Relaxed structures from a DFT study of CHCO adsorbed on Ru(10-11)

They can include metastable forms and reference structures, such as a clean host or a free molecule. Learned potentials proposed many of the starting structures, and made any amorphous part.

A slab (C2HORu56), relaxed in rev-vdW-DF2 with the first 28 atoms held:
60
Lattice="9.7555 0 0 -4.8777 9.4871 0 0 0 22.5" pbc="T T F"
Ru 3.493 0 6
Ru 8.371 1.355 6
Ru 3.493 2.711 6
Ru -1.385 4.066 6
Ru 3.493 5.421 6
Ru -1.385 6.777 6
Ru 3.493 8.132 6
Ru 0.866 0 6.343
Ru 5.743 1.355 6.343
Ru 0.866 2.711 6.343
Ru 5.744 4.066 6.343
Ru 0.866 5.421 6.343
Ru 5.744 6.777 6.343
Ru 0.866 8.132 6.343
Ru 7.241 0 8.058
Ru 2.363 1.355 8.058
Ru 7.241 2.711 8.058
Ru 2.363 4.066 8.058
Ru -2.515 5.421 8.058
Ru 2.363 6.777 8.058
Ru -2.515 8.132 8.058
Ru 4.614 0 8.401
Ru -0.264 1.355 8.401
Ru 4.614 2.711 8.401
Ru -0.264 4.066 8.401
Ru 4.614 5.421 8.401
Ru -0.264 6.777 8.401
Ru 4.614 8.132 8.401
Ru 1.217 0.013 10.147
Ru 6.112 1.35 10.128
Ru 6.11 6.795 10.128
Ru 1.214 8.133 10.147
Ru 1.234 2.719 10.166
Ru 6.115 4.071 10.155
Ru 1.235 5.424 10.168
Ru 8.348 -0.001 10.485
Ru 3.484 1.373 10.497
Ru 8.35 2.703 10.474
Ru 3.466 4.068 10.472
Ru -1.406 5.437 10.476
Ru 3.482 6.769 10.495
Ru -1.409 8.143 10.486
Ru 5.011 0.002 12.138
Ru 0.14 1.367 12.137
Ru 0.086 4.07 12.13
Ru 0.135 6.776 12.137
Ru 5.011 8.146 12.139
Ru 5.022 2.683 12.198
Ru 5.022 5.465 12.193
Ru 2.336 0.008 12.42
Ru 7.245 1.316 12.422
Ru -2.512 6.835 12.425
Ru 2.335 8.134 12.417
Ru 2.325 2.65 12.505
Ru 7.25 4.072 12.492
Ru 2.327 5.501 12.51
C 4.295 4.066 13.514
C 5.641 4.109 13.91
O 3.045 4.081 13.985
H 5.978 4.137 14.957

A slab (C2HORu56), relaxed in rev-vdW-DF2 with the first 28 atoms held:
60
Lattice="9.7555 0 0 -4.8777 9.4871 0 0 0 22.5" pbc="T T F"
Ru 3.493 0 6
Ru 8.371 1.355 6
Ru 3.493 2.711 6
Ru -1.385 4.066 6
Ru 3.493 5.421 6
Ru -1.385 6.777 6
Ru 3.493 8.132 6
Ru 0.866 0 6.343
Ru 5.743 1.355 6.343
Ru 0.866 2.711 6.343
Ru 5.744 4.066 6.343
Ru 0.866 5.421 6.343
Ru 5.744 6.777 6.343
Ru 0.866 8.132 6.343
Ru 7.241 0 8.058
Ru 2.363 1.355 8.058
Ru 7.241 2.711 8.058
Ru 2.363 4.066 8.058
Ru -2.515 5.421 8.058
Ru 2.363 6.777 8.058
Ru -2.515 8.132 8.058
Ru 4.614 0 8.401
Ru -0.264 1.355 8.401
Ru 4.614 2.711 8.401
Ru -0.264 4.066 8.401
Ru 4.614 5.421 8.401
Ru -0.264 6.777 8.401
Ru 4.614 8.132 8.401
Ru 1.224 2.711 10.125
Ru 6.124 4.078 10.113
Ru 1.234 0.012 10.162
Ru 6.104 1.376 10.165
Ru 1.22 5.423 10.153
Ru 6.091 6.785 10.152
Ru 1.213 8.146 10.161
Ru 8.356 0.004 10.48
Ru 3.469 1.366 10.488
Ru -1.39 2.722 10.476
Ru 3.487 4.051 10.494
Ru -1.406 5.436 10.482
Ru 3.469 6.774 10.478
Ru -1.414 8.146 10.501
Ru 0.146 1.369 12.134
Ru 0.149 4.064 12.144
Ru 5.014 5.427 12.133
Ru 0.131 6.775 12.149
Ru 4.969 8.114 12.137
Ru 5.04 0.019 12.163
Ru 5.014 2.722 12.204
Ru 7.274 1.361 12.433
Ru 7.231 4.064 12.415
Ru 2.343 5.442 12.425
Ru -2.544 6.747 12.419
Ru 2.342 8.131 12.431
Ru 2.348 2.772 12.53
Ru -2.517 9.399 12.496
C 3.263 1.007 13.912
C 4.003 2.199 13.894
O 2.666 0.232 14.699
H 4.232 2.696 14.847

A slab (C2HORu56), relaxed in rev-vdW-DF2 with the first 28 atoms held:
60
Lattice="9.7555 0 0 -4.8777 9.4871 0 0 0 22.5" pbc="T T F"
Ru 3.493 0 6
Ru 8.371 1.355 6
Ru 3.493 2.711 6
Ru -1.385 4.066 6
Ru 3.493 5.421 6
Ru -1.385 6.777 6
Ru 3.493 8.132 6
Ru 0.866 0 6.343
Ru 5.743 1.355 6.343
Ru 0.866 2.711 6.343
Ru 5.744 4.066 6.343
Ru 0.866 5.421 6.343
Ru 5.744 6.777 6.343
Ru 0.866 8.132 6.343
Ru 7.241 0 8.058
Ru 2.363 1.355 8.058
Ru 7.241 2.711 8.058
Ru 2.363 4.066 8.058
Ru -2.515 5.421 8.058
Ru 2.363 6.777 8.058
Ru -2.515 8.132 8.058
Ru 4.614 0 8.401
Ru -0.264 1.355 8.401
Ru 4.614 2.711 8.401
Ru -0.264 4.066 8.401
Ru 4.614 5.421 8.401
Ru -0.264 6.777 8.401
Ru 4.614 8.132 8.401
Ru 1.217 0.013 10.15
Ru 6.112 1.35 10.137
Ru 1.217 2.727 10.146
Ru 1.225 5.413 10.15
Ru 6.131 6.804 10.1
Ru 6.109 4.078 10.161
Ru 1.211 8.132 10.152
Ru 8.345 0 10.483
Ru 3.491 1.382 10.507
Ru 8.335 2.715 10.488
Ru 3.464 4.062 10.484
Ru -1.418 5.427 10.485
Ru 3.463 6.773 10.48
Ru -1.402 8.146 10.491
Ru 0.162 1.381 12.134
Ru 0.099 4.073 12.127
Ru 5.007 5.47 12.138
Ru 0.136 6.763 12.141
Ru 5.014 8.149 12.134
Ru 0.129 9.468 12.137
Ru 5.045 2.654 12.169
Ru 2.339 0.001 12.429
Ru 7.269 1.283 12.426
Ru -2.541 6.807 12.419
Ru 2.347 8.122 12.426
Ru 2.358 2.685 12.52
Ru 7.231 4.072 12.521
Ru 2.338 5.469 12.524
C 4.597 4.183 13.615
C 3.19 4.095 13.877
O 5.651 3.548 14.116
H 2.797 4.016 14.904

A slab (C2HORu56), relaxed in rev-vdW-DF2 with the first 28 atoms held:
60
Lattice="9.7555 0 0 -4.8777 9.4871 0 0 0 22.5" pbc="T T F"
Ru 3.493 0 6
Ru 8.371 1.355 6
Ru 3.493 2.711 6
Ru -1.385 4.066 6
Ru 3.493 5.421 6
Ru -1.385 6.777 6
Ru 3.493 8.132 6
Ru 0.866 0 6.343
Ru 5.743 1.355 6.343
Ru 0.866 2.711 6.343
Ru 5.744 4.066 6.343
Ru 0.866 5.421 6.343
Ru 5.744 6.777 6.343
Ru 0.866 8.132 6.343
Ru 7.241 0 8.058
Ru 2.363 1.355 8.058
Ru 7.241 2.711 8.058
Ru 2.363 4.066 8.058
Ru -2.515 5.421 8.058
Ru 2.363 6.777 8.058
Ru -2.515 8.132 8.058
Ru 4.614 0 8.401
Ru -0.264 1.355 8.401
Ru 4.614 2.711 8.401
Ru -0.264 4.066 8.401
Ru 4.614 5.421 8.401
Ru -0.264 6.777 8.401
Ru 4.614 8.132 8.401
Ru 1.229 0.013 10.148
Ru 6.1 1.362 10.146
Ru 1.229 8.137 10.145
Ru 1.213 2.719 10.157
Ru 6.096 4.074 10.154
Ru 1.212 5.431 10.152
Ru 6.107 6.772 10.163
Ru 8.362 0.022 10.484
Ru 3.479 1.377 10.462
Ru 8.359 2.713 10.5
Ru 3.467 4.07 10.489
Ru -1.411 5.422 10.502
Ru 3.497 6.791 10.49
Ru -1.411 8.124 10.477
Ru 5.002 0 12.132
Ru 5.001 2.704 12.14
Ru 5 5.4 12.145
Ru 0.133 6.779 12.142
Ru 0.12 1.343 12.205
Ru 0.133 4.083 12.153
Ru 4.986 8.128 12.169
Ru 7.201 1.353 12.422
Ru 2.355 2.754 12.414
Ru 7.215 4.045 12.43
Ru 2.342 5.439 12.425
Ru 2.322 8.146 12.417
Ru 2.405 0.065 12.456
Ru -2.471 6.728 12.53
C -3.455 8.187 13.873
C -4.112 9.437 13.852
O -3.027 7.239 14.597
H 0.397 0.404 14.781

A slab (C2HORu56), relaxed in rev-vdW-DF2 with the first 28 atoms held:
60
Lattice="9.7555 0 0 -4.8777 9.4871 0 0 0 22.5" pbc="T T F"
Ru 3.493 0 6
Ru 8.371 1.355 6
Ru 3.493 2.711 6
Ru -1.385 4.066 6
Ru 3.493 5.421 6
Ru -1.385 6.777 6
Ru 3.493 8.132 6
Ru 0.866 0 6.343
Ru 5.743 1.355 6.343
Ru 0.866 2.711 6.343
Ru 5.744 4.066 6.343
Ru 0.866 5.421 6.343
Ru 5.744 6.777 6.343
Ru 0.866 8.132 6.343
Ru 7.241 0 8.058
Ru 2.363 1.355 8.058
Ru 7.241 2.711 8.058
Ru 2.363 4.066 8.058
Ru -2.515 5.421 8.058
Ru 2.363 6.777 8.058
Ru -2.515 8.132 8.058
Ru 4.614 0 8.401
Ru -0.264 1.355 8.401
Ru 4.614 2.711 8.401
Ru -0.264 4.066 8.401
Ru 4.614 5.421 8.401
Ru -0.264 6.777 8.401
Ru 4.614 8.132 8.401
Ru 1.226 0.002 10.148
Ru 6.099 1.362 10.15
Ru 6.103 4.076 10.144
Ru 6.111 6.779 10.146
Ru 1.242 8.141 10.137
Ru 1.219 2.723 10.159
Ru 1.218 5.439 10.171
Ru 8.351 0.011 10.479
Ru 3.47 1.353 10.48
Ru 8.349 2.723 10.483
Ru 3.466 4.07 10.474
Ru -1.398 5.428 10.492
Ru 3.474 6.785 10.469
Ru -1.378 8.113 10.505
Ru 5.01 0.02 12.131
Ru 0.134 1.354 12.139
Ru 5.003 2.715 12.131
Ru 4.987 5.427 12.121
Ru 5.025 8.128 12.132
Ru 0.138 4.06 12.165
Ru 0.183 6.789 12.252
Ru 2.341 0.01 12.422
Ru 7.217 1.355 12.423
Ru 2.347 2.709 12.429
Ru 2.403 5.395 12.432
Ru 2.395 8.167 12.43
Ru 7.199 3.97 12.49
Ru -2.575 6.826 12.499
C -0.79 5.951 13.807
C -2.017 5.295 13.945
O 0.085 6.563 14.476
H -2.478 5.191 14.939
